Relaxed point defects in LaBiOS2 (P4/nmm)

Each is one defect in a periodic cell, named by the atoms that it adds and removes. Nearby atoms may have rearranged, and its site needn't be the most stable one. Unless it was free, the lattice is the bulk crystal's, which may come from another functional.

One interstitial H atom (Bi16HLa16O16S32, charge +1), loosely relaxed in r2SCAN+rVV10:
81
Lattice="8.062 8.062 0 -8.062 8.062 0 0 0 13.9768" pbc="T T T"
O -3.012 3.012 0.011
O -0.971 5.002 0.001
O 5.037 7.056 0.001
O -1.009 9.071 0.001
O 3.022 9.071 0.001
O -5.135 9.168 0
H -5.873 9.899 0
O 1.015 11.077 0
O -0.999 13.094 0.002
O -7.053 7.071 0.089
O 7.066 9.054 0.106
La -3.019 5.034 1.244
La 1.055 4.997 1.204
La -3.005 9.103 1.236
La -3.033 13.085 1.211
La 1.008 9.053 1.255
La 4.998 9.061 1.281
La 1.008 13.065 1.275
La 0.844 0.878 1.523
S -1.022 7.038 2.647
S -1.037 3.03 2.685
S -5.037 7.041 2.672
S 2.998 7.012 2.658
S 6.97 6.978 2.715
S -5.059 11.057 2.665
S -1.042 11.07 2.658
S 3.011 11.08 2.68
Bi -1.086 7.039 5.142
Bi -1.098 3.022 5.196
Bi 2.939 3.008 5.16
Bi -5.119 7.035 5.173
Bi 2.931 7.036 5.157
Bi 6.958 7.03 5.228
Bi -1.087 11.064 5.162
Bi 2.937 11.076 5.179
S -6.962 9.05 5.376
S -2.92 9.058 5.449
S 1.109 9.059 5.44
S -2.926 5.032 5.456
S 1.113 5.021 5.465
S 5.135 9.058 5.458
S -2.929 13.08 5.473
S 1.108 13.093 5.454
S -1.11 3.027 8.522
S -5.141 7.06 8.514
S -1.107 7.055 8.522
S 2.923 7.055 8.525
S 6.96 7.066 8.502
S -1.105 11.09 8.517
S 2.921 11.087 8.536
S 2.931 3.038 8.601
Bi -2.922 13.118 8.749
Bi -2.939 5.041 8.834
Bi 1.088 5.052 8.788
Bi -6.964 9.073 8.816
Bi -2.932 9.065 8.794
Bi 1.095 9.071 8.799
Bi 5.126 9.083 8.823
Bi 1.103 13.107 8.813
S -2.992 5.036 11.33
S 1.006 5.059 11.295
S -7.014 9.079 11.312
S -3.001 9.064 11.299
S 1.021 9.074 11.297
S 5.093 9.084 11.323
S 1.033 13.12 11.315
S -2.936 13.172 11.261
La 3.151 3.189 12.455
La -5.071 7.033 12.736
La -1.003 7.05 12.731
La 3.032 7.095 12.696
La -0.972 11.086 12.704
La 3.039 11.084 12.723
La -0.967 2.976 12.772
La -0.992 15.124 12.768
O 3.04 5.03 13.874
O -3.04 11.085 13.886
O 1.151 2.88 13.974
O -5.04 5.041 13.975
O 1.017 7.042 13.966
O -3.062 7.091 13.974

One interstitial H atom (Bi16HLa16O16S32, charge -1), loosely relaxed in r2SCAN+rVV10:
81
Lattice="8.062 8.062 0 -8.062 8.062 0 0 0 13.9768" pbc="T T T"
La 1.003 1.009 1.225
La -3.023 5.04 1.225
La 1.009 5.038 1.229
La 5.039 5.04 1.225
La -3.019 9.071 1.227
La 1.014 9.07 1.222
La 5.038 9.071 1.221
La 1.009 13.103 1.228
S 3.014 3.03 2.627
S -5.049 7.049 2.626
S 3.018 7.062 2.648
S 3.017 11.079 2.648
S -1.017 3.019 2.656
S -1.021 7.058 2.65
S 7.045 7.06 2.656
S -1.021 11.083 2.65
Bi 2.934 3.034 5.131
Bi -5.127 7.045 5.131
Bi 2.935 7.061 5.147
Bi 2.936 11.08 5.147
Bi -1.08 3.02 5.16
Bi -1.108 7.054 5.15
Bi 6.982 7.059 5.16
Bi -1.108 11.087 5.151
S -2.918 5.022 5.398
S 1.091 5.066 5.367
S -6.931 9.07 5.417
S -2.954 9.072 5.404
S 1.098 9.071 5.403
S 5.149 9.07 5.415
S -2.919 13.119 5.398
S 1.092 13.075 5.367
S 2.91 3.347 8.288
S -5.149 6.731 8.287
S -1.04 3.015 8.482
S -1.227 7.067 8.469
S 2.897 7.134 8.477
S 7.022 7.063 8.482
S 2.898 11.008 8.476
S -1.228 11.077 8.469
Bi 1.03 5.123 8.747
Bi 1.031 13.017 8.746
Bi -2.965 4.999 8.755
Bi -3.054 9.072 8.834
Bi 1.054 9.071 8.776
Bi 5.234 9.071 8.775
Bi -2.965 13.142 8.755
Bi -6.705 9.071 8.875
H -4.941 9.069 9.598
S -3.022 5.049 11.271
S 1.029 5.037 11.264
S -2.934 9.071 11.342
S 1.02 9.071 11.281
S 5.056 9.071 11.276
S -3.022 13.092 11.271
S 1.029 13.104 11.263
S 0.942 1.009 11.358
La -1.013 3.027 12.696
La -0.999 7.049 12.702
La -5.04 7.059 12.71
La 3.026 7.051 12.691
La 7.05 7.053 12.696
La -5.04 11.082 12.711
La -0.999 11.092 12.702
La 3.025 11.09 12.692
O 3.026 9.07 13.944
O -3.027 3.026 13.952
O 1.003 3.029 13.957
O -5.038 5.04 13.952
O -1.006 5.04 13.959
O 3.024 5.04 13.953
O -3.02 7.054 13.954
O 1.014 7.053 13.954
O 5.035 7.053 13.952
O -5.036 9.071 13.968
O -0.997 9.07 13.963
O 7.049 9.071 13.963
O -3.021 11.088 13.955
O 1.013 11.088 13.955
O -1.006 13.102 13.959
O 1.003 15.113 13.957

P in place of one S atom (Bi16La16O16PS31, charge +1), loosely relaxed in r2SCAN+rVV10:
80
Lattice="8.062 8.062 0 -8.062 8.062 0 0 0 13.9768" pbc="T T T"
O -1.028 9.096 0
O 0.984 11.114 0.005
O -5.058 5.082 0.076
O -3.06 7.078 0.072
La 0.938 1.082 1.156
La -3.002 5.024 1.242
La 0.999 5.067 1.216
La 5.017 5.068 1.224
La -3.039 9.134 1.242
La 5.015 9.084 1.219
La 0.949 13.125 1.244
La 0.991 9.093 1.251
S -1.012 3.025 2.643
S 3.045 3.097 2.588
S 6.989 7.04 2.612
S 3.002 7.078 2.639
S -1.064 7.063 2.663
S -1.018 11.094 2.686
S 3.005 11.152 2.677
S -5.462 7.54 3.15
P -6.578 8.635 4.636
Bi -0.984 2.944 5.135
Bi 3.001 6.997 5.132
Bi -5.048 10.993 5.071
Bi -1.018 15.072 5.106
Bi -0.997 7.003 5.154
Bi 3.009 11.01 5.169
Bi -1.065 11.054 5.185
S -2.732 4.827 5.44
S 1.173 4.99 5.409
S 1.162 8.996 5.442
S 5.228 9.017 5.43
S -2.867 13.042 5.446
S -2.844 9.037 5.489
S 1.221 13.039 5.563
Bi -4.981 6.889 5.77
S -1.101 2.997 8.54
S 2.898 2.985 8.481
S -1.126 7.034 8.519
S 2.925 7.046 8.502
S 6.943 7.035 8.514
S -1.101 11.089 8.532
S 2.91 11.073 8.537
S -5.154 7.038 8.595
Bi 1.034 1.054 8.809
Bi -2.918 5.006 8.835
Bi 1.083 5.045 8.771
Bi -2.924 9.09 8.826
Bi 1.084 9.061 8.8
Bi 5.09 9.05 8.785
Bi 1.021 13.031 8.847
Bi -2.964 13.116 8.774
S 1.004 1.018 11.264
S -3.047 5.074 11.319
S 0.996 5.063 11.262
S 5.031 5.052 11.269
S -3.038 9.072 11.312
S 0.998 9.088 11.293
S 5.016 9.09 11.274
S 1.014 13.118 11.332
La -1.045 3.062 12.66
La 3.017 3.058 12.688
La -1.033 7.087 12.735
La 2.999 7.081 12.696
La 7.022 7.065 12.689
La -1.021 11.102 12.705
La 2.993 11.114 12.738
La -5.05 7.071 12.757
O 0.976 3.068 13.896
O 3.005 5.063 13.935
O 5.017 7.079 13.937
O 7.014 9.104 13.898
O -3.036 11.106 13.944
O -1.022 13.119 13.95
O -3.041 3.057 13.957
O -1.036 5.058 13.955
O -7.079 7.082 13.968
O 0.984 7.08 13.961
O -5.059 9.097 13.964
O 3.002 9.098 13.964

P in place of one S atom (Bi16La16O16PS31, charge +3), relaxed in r2SCAN+rVV10:
80
Lattice="8.062 8.062 0 -8.062 8.062 0 0 0 13.9768" pbc="T T T"
O 3.013 9.046 0.05
O -1.025 9.053 0.029
O -3.013 11.08 0.046
O 0.988 11.077 0.04
O -1.026 13.099 0.037
O -1.038 5.07 0.089
O -3.039 7.045 0.061
O 5.019 7.043 0.058
O 7.025 9.033 0.057
O 3.013 13.103 0.063
O 4.955 11.08 0.151
La 1.008 5.043 1.269
La -7.057 9.046 1.264
La -3.029 9.065 1.3
La 0.988 9.056 1.286
La -3.027 13.089 1.311
La 0.988 13.097 1.289
La -3.062 5.054 1.374
La 5.002 9.041 1.356
S 3.009 3.02 2.596
S -1.014 3.014 2.663
S -1.011 7.05 2.708
S 2.999 7.037 2.68
S 7.045 7.045 2.706
S -5.059 7.054 2.691
S -1.019 11.078 2.703
S 2.983 11.075 2.737
Bi -1.09 3.017 5.122
Bi -4.973 11.08 5.073
Bi -5.047 6.995 5.166
Bi 7.011 7.02 5.194
Bi -1.06 7.091 5.192
Bi 3.017 7.111 5.156
Bi -1.024 11.081 5.192
Bi 2.951 11.078 5.227
S 1.16 5.041 5.407
S -6.911 9.103 5.364
S -2.915 5.046 5.487
S -2.908 9.08 5.482
S 1.125 9.053 5.522
S 5.16 9.076 5.498
S -2.898 13.1 5.476
S 1.125 13.118 5.522
S -5.021 11.065 8.22
Bi 1.225 5.07 8.264
Bi -6.745 9.028 8.263
S -1.037 2.898 8.555
S -1.024 6.985 8.61
S 2.957 6.961 8.58
S 7.039 7.095 8.611
S -1.006 11.064 8.577
S 2.969 11.068 8.6
S -5.012 7.019 8.665
Bi -2.833 9.042 8.817
Bi -2.829 13.119 8.828
Bi -2.979 5.065 8.885
Bi 5.032 8.988 8.852
Bi 1.072 9.088 8.856
Bi 1.091 13.075 8.858
P 0.123 2.457 10.304
S 0.926 4.317 10.885
S 5.009 5.03 11.306
S 1.012 9.012 11.34
S -3.077 9.07 11.301
S 5.048 9.07 11.331
S 1.011 13.137 11.344
S -3.001 5.001 11.361
La -5.009 6.995 12.788
La 6.998 7.017 12.79
La -1.051 7.062 12.785
La 3.043 7.081 12.78
La -4.987 11.085 12.816
La -1.01 11.076 12.757
La 2.996 11.075 12.794
La -1.133 3.035 12.957
O 0.998 7.025 13.947
O 0.994 15.125 13.941
O 0.999 3.002 13.966
O 3.015 5.036 13.965
O -5.05 9.048 13.952

P in place of one S atom (Bi16La16O16PS31, atomic moments summing to 0.5 μB), loosely relaxed in r2SCAN+rVV10:
80
Lattice="8.062 8.062 0 -8.062 8.062 0 0 0 13.9768" pbc="T T T"
La -2.999 5.035 1.248
La 1.03 5.03 1.237
La -7.032 9.067 1.209
La -3.005 9.067 1.235
La 1.03 9.066 1.245
La 5.068 9.067 1.242
La -2.998 13.1 1.248
La 1.031 13.103 1.237
S -0.951 2.991 2.675
S -0.983 7.049 2.654
S 3.051 7.048 2.654
S -5.032 7.071 2.665
S -5.032 11.061 2.667
S -0.984 11.085 2.654
S 3.052 11.085 2.655
S -0.949 15.143 2.675
Bi -0.965 3.041 5.188
Bi 3.091 7.045 5.154
Bi -4.979 7.055 5.172
Bi -0.954 7.05 5.153
Bi -4.98 11.077 5.176
Bi -0.956 11.085 5.153
Bi 3.089 11.088 5.154
Bi -0.966 15.094 5.186
S -3.17 5.038 5.448
S 4.894 5.043 5.448
P 0.886 1.008 5.469
S 0.874 5.056 5.463
S -3.16 9.07 5.466
S 0.858 9.072 5.453
S 4.893 9.073 5.465
S 0.871 13.087 5.463
S -1.145 3.026 8.51
S 2.884 3.017 8.497
S -1.141 7.049 8.502
S -5.18 7.061 8.495
S 2.889 7.057 8.503
S 6.919 7.053 8.507
S -1.142 11.091 8.501
S 2.889 11.084 8.502
Bi -6.981 9.071 8.732
Bi -2.963 5.034 8.786
Bi 1.059 5.047 8.796
Bi -2.959 9.07 8.795
Bi 1.065 9.07 8.797
Bi 5.085 9.07 8.796
Bi -2.964 13.106 8.789
Bi 1.059 13.092 8.797
S -7.041 9.068 11.234
S -3.001 5.035 11.284
S 1.031 5.04 11.289
S -3.001 9.068 11.289
S 1.03 9.068 11.292
S 5.052 9.07 11.29
S -3.002 13.099 11.284
S 1.032 13.095 11.29
La -0.991 3.025 12.707
La -5.011 7.045 12.707
La -0.984 7.051 12.72
La 3.046 7.052 12.723
La -5.011 11.09 12.708
La -0.985 11.084 12.72
La 3.045 11.081 12.722
La -0.993 15.109 12.706
O -0.986 1.005 13.941
O 1.03 3.022 13.939
O -7.032 7.05 13.938
O -5.014 9.067 13.938
O -2.997 3.022 13.968
O -5.012 5.038 13.967
O -0.987 5.033 13.968
O 3.05 5.034 13.969
O -3.001 7.048 13.966
O 1.031 7.05 13.966
O 5.065 7.05 13.969
O -0.985 9.067 13.965
O 3.049 9.067 13.968
O -3.002 11.085 13.967
O 1.03 11.083 13.966
O -0.986 13.101 13.968

P in place of one S atom (Bi16La16O16PS31, charge +2, atomic moments summing to 0.6 μB), loosely relaxed in r2SCAN+rVV10:
80
Lattice="8.062 8.062 0 -8.062 8.062 0 0 0 13.9768" pbc="T T T"
O 0.973 7.045 0.017
O -3.046 7.051 0.022
O -1.017 9.073 0.002
O 2.986 9.074 0.001
O -3.05 11.09 0.038
O 0.97 11.099 0.009
O 2.993 13.128 0.043
O 2.993 5.016 0.061
La 0.864 1.01 1.036
La -3.028 5.019 1.232
La 0.95 5.039 1.234
La 5.038 5.066 1.237
La -3.018 9.064 1.217
La 4.996 9.074 1.218
La 0.952 13.109 1.229
La 0.985 9.075 1.266
S -1.037 3 2.674
S -1.05 7.05 2.708
S 2.987 6.999 2.68
S 7.009 7.08 2.667
S -1.055 11.1 2.706
S 2.989 11.146 2.671
S -5.103 7.232 2.895
S -5.126 10.647 3.053
P -6.096 8.894 3.803
Bi -1.025 2.881 5.159
Bi -0.965 7.032 5.198
Bi 2.976 7.062 5.168
Bi 7.07 7.264 5.157
Bi -0.955 11.132 5.191
Bi 2.959 11.136 5.162
S 1.093 9.092 5.449
S 5.063 9.12 5.432
S -2.852 4.986 5.488
S 1.174 5.006 5.497
S -3.014 13.039 5.512
S 1.099 13.171 5.48
Bi -4.878 7.064 5.605
S -2.865 9.041 5.591
Bi -4.906 11.181 5.722
S -1.077 3.004 8.54
S -1.08 7.038 8.545
S -5.078 7.064 8.498
S 2.933 7.062 8.515
S 6.993 7.106 8.528
S -1.08 11.127 8.539
S 2.933 11.1 8.506
S 2.994 3.068 8.597
Bi 0.99 1.016 8.796
Bi -2.95 5.014 8.826
Bi 1.04 5.106 8.829
Bi 1.082 9.08 8.814
Bi 5.058 9.08 8.794
Bi -2.944 13.148 8.845
Bi 1.041 13.064 8.801
Bi -2.903 9.076 8.868
S 1 1.012 11.256
S 0.998 5.05 11.313
S 5.007 5.028 11.325
S -3.056 5.062 11.309
S -3.039 9.071 11.347
S 0.996 9.076 11.305
S 4.987 9.075 11.279
S 0.999 13.106 11.29
La -1.075 3.059 12.642
La 6.987 7.029 12.64
La 3.012 3.039 12.729
La -5.053 7.045 12.72
La -1.026 7.063 12.716
La 2.979 7.051 12.736
La -1.03 11.083 12.719
La 2.978 11.098 12.731
O 6.955 9.075 13.841
O 0.951 3.05 13.906
O 0.948 15.097 13.895
O -1.043 5.04 13.964
O 5.004 7.042 13.96
O -5.066 9.072 13.968
O 5.005 11.105 13.958
O -1.048 13.107 13.96

Ca in place of one La atom (Bi16CaLa15O16S32, charge +1), loosely relaxed in r2SCAN+rVV10:
80
Lattice="8.062 8.062 0 -8.062 8.062 0 0 0 13.9768" pbc="T T T"
O 1.469 2.54 0.01
O -0.912 4.938 0.014
O 1.007 7.04 0.041
O 5.021 7.045 0
O -3.125 7.149 0.012
O -1.022 9.07 0.041
O 3.021 9.07 0.006
O 7.028 9.084 0.006
O -5.511 9.526 0.001
O 1.009 11.082 0.005
O -1.016 13.084 0.001
O 1.022 15.087 0.002
La -3.03 5.031 1.24
La 5.025 5.024 1.216
La 1.081 5.042 1.278
La -3.022 9.144 1.275
La 1.017 9.079 1.281
La 5.041 9.062 1.264
La 1.001 13.102 1.263
Ca 0.804 0.804 1.414
S -0.948 3.008 2.628
S -5.056 7.116 2.627
S 3.026 3.029 2.702
S -1.018 7.047 2.651
S 3.01 7.029 2.674
S 7.009 7.011 2.68
S -1.035 11.073 2.674
S 3.04 11.101 2.671
Bi -1.009 3.018 5.127
Bi -5.06 7.069 5.126
Bi 3.021 3.037 5.177
Bi -1.03 7.051 5.162
Bi 3.001 7.056 5.184
Bi 7.044 7.062 5.181
Bi -1.024 11.086 5.183
Bi 3.018 11.097 5.173
S -2.988 5.039 5.45
S 1.044 9.066 5.448
S 5.075 9.072 5.442
S 1.043 13.097 5.441
S 1.045 5.044 5.487
S -7.029 9.062 5.455
S -2.984 9.065 5.482
S -2.989 13.094 5.505
S -1.021 3.046 8.51
S -5.048 7.07 8.513
S -1.026 7.065 8.515
S 3.01 7.07 8.535
S 7.048 7.081 8.492
S -1.02 11.1 8.528
S 3.005 11.098 8.525
S 3.025 3.056 8.672
Bi -2.983 13.119 8.748
Bi -3.002 5.04 8.821
Bi 1.011 5.035 8.812
Bi -7.045 9.062 8.779
Bi -3.011 9.055 8.811
Bi 1.02 9.064 8.799
Bi 5.06 9.074 8.784
Bi 1.032 13.1 8.784
S 1.009 1.008 11.274
S -3.016 5.042 11.33
S 0.964 5.035 11.331
S 5.124 5.123 11.266
S -3.026 9.026 11.33
S 0.987 9.047 11.307
S 5.043 9.079 11.291
S 1.02 13.103 11.29
La 3.159 3.161 12.401
La -1.043 2.929 12.715
La -5.133 7.019 12.714
La 3.019 7.084 12.717
La -0.979 11.082 12.717
La 3.015 11.077 12.716
La -1.011 7.051 12.779
La 7.068 7.068 12.751
O 2.991 5.01 13.9
O -3.053 11.055 13.899
O -3.02 3.028 13.958
O -5.032 5.04 13.959

Ca in place of one La atom (Bi32CaLa31O32S64, charge -1), relaxed in r2SCAN+rVV10:
160
Lattice="-16.124 0 0 0 -16.124 0 -8.062 -8.062 13.9768" pbc="T T T"
O -9.071 -15.117 0.003
O -5.038 -15.117 0.004
O -11.078 -13.09 0.005
O -7.053 -13.1 0.007
O -3.029 -13.091 0.004
O -13.09 -11.077 0.004
O -9.067 -11.08 0.004
O -5.042 -11.081 0.004
O -1.018 -11.078 0.003
O -15.116 -9.07 0.002
O -11.08 -9.066 0.003
O -7.054 -9.068 0.004
O -3.026 -9.067 0.003
O -13.1 -7.054 0.006
O -9.068 -7.054 0.004
O -5.04 -7.055 0.005
O -1.01 -7.054 0.006
O -15.116 -5.037 0.003
O -11.081 -5.041 0.004
O -7.054 -5.04 0.005
O -3.026 -5.041 0.005
O -13.091 -3.03 0.004
O -9.067 -3.027 0.004
O -5.042 -3.027 0.005
O -1.019 -3.03 0.004
O -11.078 -1.018 0.003
O -7.054 -1.009 0.006
O -3.029 -1.018 0.004
Ca -15.117 -15.115 1.101
La -11.125 -15.116 1.239
La -2.983 -15.116 1.24
La -15.117 -11.123 1.238
La -15.117 -2.983 1.239
La -7.055 -15.117 1.253
La -11.088 -11.087 1.254
La -7.055 -11.083 1.255
La -3.02 -11.088 1.255
La -15.117 -7.054 1.252
La -11.084 -7.054 1.255
La -7.055 -7.055 1.255
La -3.025 -7.055 1.255
La -11.088 -3.02 1.255
La -7.055 -3.024 1.255
La -3.021 -3.02 1.256
S -17.105 -17.105 2.663
S -13.128 -17.104 2.663
S -9.073 -17.132 2.681
S -5.038 -17.131 2.681
S -17.105 -13.127 2.663
S -13.127 -13.126 2.662
S -9.071 -13.1 2.681
S -5.038 -13.101 2.681
S -17.132 -9.071 2.681
S -13.102 -9.07 2.681
S -9.07 -9.069 2.68
S -5.04 -9.07 2.68
S -17.132 -5.037 2.681
S -13.102 -5.036 2.681
S -9.071 -5.038 2.68
S -5.04 -5.039 2.68
Bi -17.124 -17.124 5.143
Bi -13.106 -17.125 5.143
Bi -17.126 -13.106 5.143
Bi -13.108 -13.108 5.141
Bi -9.071 -17.134 5.175
Bi -5.036 -17.133 5.174
Bi -9.072 -13.099 5.174
Bi -5.037 -13.099 5.174
Bi -17.134 -9.071 5.174
Bi -13.099 -9.072 5.174
Bi -9.07 -9.07 5.177
Bi -5.039 -9.069 5.176
Bi -17.132 -5.036 5.175
Bi -13.098 -5.037 5.174
Bi -9.069 -5.039 5.176
Bi -5.039 -5.039 5.176
S -7.054 -7.054 5.442
S -19.154 -19.154 5.456
S -15.115 -19.153 5.463
S -11.077 -19.154 5.457
S -7.054 -19.15 5.451
S -19.153 -15.115 5.463
S -15.115 -15.115 5.514
S -11.078 -15.116 5.463
S -7.054 -15.116 5.462
S -19.154 -11.077 5.457
S -15.116 -11.078 5.464
S -11.077 -11.077 5.456
S -7.053 -11.081 5.452
S -19.15 -7.054 5.452
S -15.115 -7.054 5.462
S -11.08 -7.054 5.452
S -17.128 -17.129 8.531
S -13.103 -17.129 8.531
S -9.073 -17.127 8.517
S -5.036 -17.127 8.517
S -17.128 -13.104 8.531
S -13.104 -13.104 8.529
S -9.073 -13.105 8.517
S -5.035 -13.106 8.515
S -17.127 -9.073 8.517
S -13.105 -9.073 8.517
S -9.074 -9.074 8.513
S -5.034 -9.075 8.512
S -17.127 -5.036 8.517
S -13.105 -5.036 8.515
S -9.074 -5.035 8.512
S -5.034 -5.035 8.512
Bi -19.141 -19.141 8.804
Bi -15.116 -19.14 8.804
Bi -11.09 -19.142 8.804
Bi -7.054 -19.142 8.798
Bi -19.14 -15.116 8.804
Bi -15.115 -15.116 8.806
Bi -11.091 -15.116 8.804
Bi -7.054 -15.116 8.805
Bi -19.141 -11.091 8.804
Bi -15.115 -11.092 8.804
Bi -11.09 -11.09 8.804
Bi -7.053 -11.09 8.798
Bi -19.142 -7.054 8.799
Bi -15.116 -7.054 8.806
Bi -11.09 -7.054 8.798
Bi -7.054 -7.054 8.787
S -19.141 -19.143 11.297
S -15.115 -19.148 11.3
S -11.089 -19.143 11.297
S -7.052 -19.134 11.288
S -19.146 -15.116 11.3
S -15.114 -15.116 11.307
S -11.083 -15.116 11.3
S -7.053 -15.116 11.299
S -19.142 -11.09 11.297
S -15.114 -11.085 11.3
S -11.09 -11.091 11.297
S -7.054 -11.099 11.288
S -19.132 -7.054 11.288
S -15.115 -7.054 11.3
S -11.098 -7.055 11.288
S -7.053 -7.055 11.274
La -21.177 -21.177 12.74
La -17.135 -21.165 12.738
La -13.096 -21.164 12.737
La -9.055 -21.178 12.739
La -21.163 -17.135 12.735
La -17.13 -17.13 12.729
La -13.101 -17.131 12.73
La -9.068 -17.135 12.734
La -21.164 -13.097 12.736
La -17.13 -13.101 12.73
La -13.101 -13.101 12.732
La -9.068 -13.097 12.736
La -21.177 -9.055 12.739
La -17.135 -9.069 12.735
La -13.096 -9.068 12.736
La -9.055 -9.056 12.738
O -21.134 -23.178 13.94
O -9.097 -23.178 13.94
O -23.177 -21.133 13.94
O -23.179 -9.098 13.939

Mg in place of one La atom (Bi16La15MgO16S32, charge -1), relaxed in r2SCAN+rVV10:
80
Lattice="8.062 8.062 0 -8.062 8.062 0 0 0 13.9768" pbc="T T T"
O -3.016 3.02 0.009
O -5.04 5.045 0.009
O -1.009 5.027 0.01
O 3.024 5.026 0.01
O 1.008 7.041 0.031
O -3.034 7.052 0.008
O 5.047 7.051 0.01
O -1.018 9.067 0.032
O 3.034 9.067 0.032
O -3.034 11.082 0.008
O 1.007 11.093 0.03
O -1.008 13.107 0.01
Mg -7.055 9.067 0.463
La 1.007 4.951 1.245
La -3.108 9.066 1.246
La 5.122 9.066 1.249
La 1.007 13.181 1.246
La -3.024 5.036 1.272
La 1.008 9.068 1.275
La -3.021 13.098 1.276
S -1.005 3.017 2.679
S 3.019 3.019 2.68
S -5.044 7.052 2.68
S -1.008 7.05 2.68
S 3.021 7.05 2.681
S -1.008 11.081 2.681
S 3.022 11.082 2.681
S -1.006 15.114 2.68
Bi -1.012 3.011 5.149
Bi -5.051 7.054 5.15
Bi 7.048 7.055 5.15
Bi 3.008 3.012 5.15
Bi -1.024 7.043 5.171
Bi 3.018 7.045 5.172
Bi -1.024 11.086 5.171
Bi 3.019 11.084 5.172
S -3.007 5.037 5.522
S 1.025 5.043 5.479
S -7.038 9.067 5.519
S -3.002 9.064 5.48
S 1.027 9.065 5.471
S 5.053 9.065 5.481
S -3.004 13.095 5.522
S 1.026 13.086 5.48
S -1.03 7.052 8.53
S 2.996 7.052 8.528
S -1.03 11.08 8.531
S 2.997 11.081 8.529
S -1.032 3.02 8.561
S 3.001 3.022 8.562
S -5.061 7.049 8.561
S 7.03 7.05 8.561
Bi -3.012 5.037 8.81
Bi 1.02 5.039 8.811
Bi -7.042 9.066 8.778
Bi -3.013 9.066 8.81
Bi 1.023 9.066 8.818
Bi 5.051 9.067 8.809
Bi -3.012 13.099 8.809
Bi 1.021 13.097 8.812
S 1.006 1.005 11.276
S -3.024 5.036 11.307
S 1.007 5.056 11.306
S -3.003 9.067 11.306
S 1.006 9.067 11.316
S 5.019 9.066 11.305
S -3.024 13.098 11.307
S 1.005 13.078 11.306
La -1.014 3.026 12.708
La -5.035 7.046 12.708
La -5.034 11.088 12.708
La -1.014 15.108 12.708
La -1.004 7.054 12.767
La 3.019 7.056 12.766
La -1.005 11.079 12.767
La 3.019 11.079 12.765
O -0.969 1.004 13.924
O 1.005 2.98 13.924
O -7.056 7.092 13.923
O -5.079 9.067 13.924

Mg in place of one La atom (Bi16La15MgO16S32, charge +1), loosely relaxed in r2SCAN+rVV10:
80
Lattice="8.062 8.062 0 -8.062 8.062 0 0 0 13.9768" pbc="T T T"
O -0.91 4.929 0.021
O -3.131 7.148 0.017
O 3.021 9.066 0.013
O 1.005 11.08 0.011
O 1.421 2.488 0.136
O 1.003 7.032 0.066
O -1.028 9.064 0.066
O -5.554 9.47 0.125
Mg -7.367 8.751 0.924
La -3.029 5.031 1.243
La 5.061 9.062 1.25
La -3.025 13.097 1.23
La 1.003 13.119 1.249
La 1.071 5.034 1.327
La -3.03 9.131 1.324
La 1.02 9.08 1.296
S -0.95 3.012 2.619
S -5.051 7.11 2.62
S -0.904 15.217 2.602
S 3.096 3.095 2.731
S 3.042 7.05 2.677
S -1.01 7.052 2.668
S -1.011 11.103 2.676
S 3.051 11.111 2.664
Bi -0.969 3.035 5.107
Bi -5.023 7.092 5.106
Bi 7.138 7.141 5.116
Bi -1.001 7.065 5.181
Bi 3.042 7.075 5.187
Bi -0.991 11.112 5.186
Bi 3.053 11.117 5.17
Bi -4.97 11.152 5.191
S 1.036 9.081 5.45
S 5.075 9.092 5.437
S 1.035 13.116 5.436
S -3.003 5.056 5.474
S 1.041 5.073 5.487
S -7.056 9.063 5.521
S -2.989 9.085 5.485
S -2.999 13.108 5.514
S -1.029 3.043 8.543
S -5.055 7.07 8.54
S -1.035 7.065 8.532
S 2.998 7.067 8.536
S 7.035 7.075 8.514
S -1.031 11.098 8.534
S 2.994 11.095 8.528
S 3.012 3.048 8.653
Bi -3.01 5.033 8.813
Bi 1.012 5.02 8.823
Bi -3.024 9.046 8.821
Bi -7.041 9.062 8.787
Bi 1.02 9.058 8.807
Bi 5.052 9.064 8.776
Bi -2.994 13.108 8.755
Bi 1.029 13.088 8.775
S 1.012 1.011 11.295
S -3.023 5.034 11.33
S 0.966 5.019 11.346
S -3.037 9.028 11.344
S 0.975 9.035 11.317
S 5.024 9.068 11.286
S -2.989 13.132 11.276
S 1.007 13.082 11.286
La -4.94 11.182 12.494
La -1.066 2.95 12.684
La -5.109 6.994 12.681
La 7.024 7.023 12.673
La 3.001 7.068 12.736
La -0.992 11.062 12.734
La 3.003 11.063 12.717
La -1.013 7.047 12.802
O -3.019 3.022 13.949
O -5.038 5.042 13.949
O 2.976 4.99 13.937
O 7.043 9.064 13.925
O -3.07 11.038 13.935
O 1.003 15.101 13.923
O 5.023 7.038 13.961
O -1.021 13.083 13.962
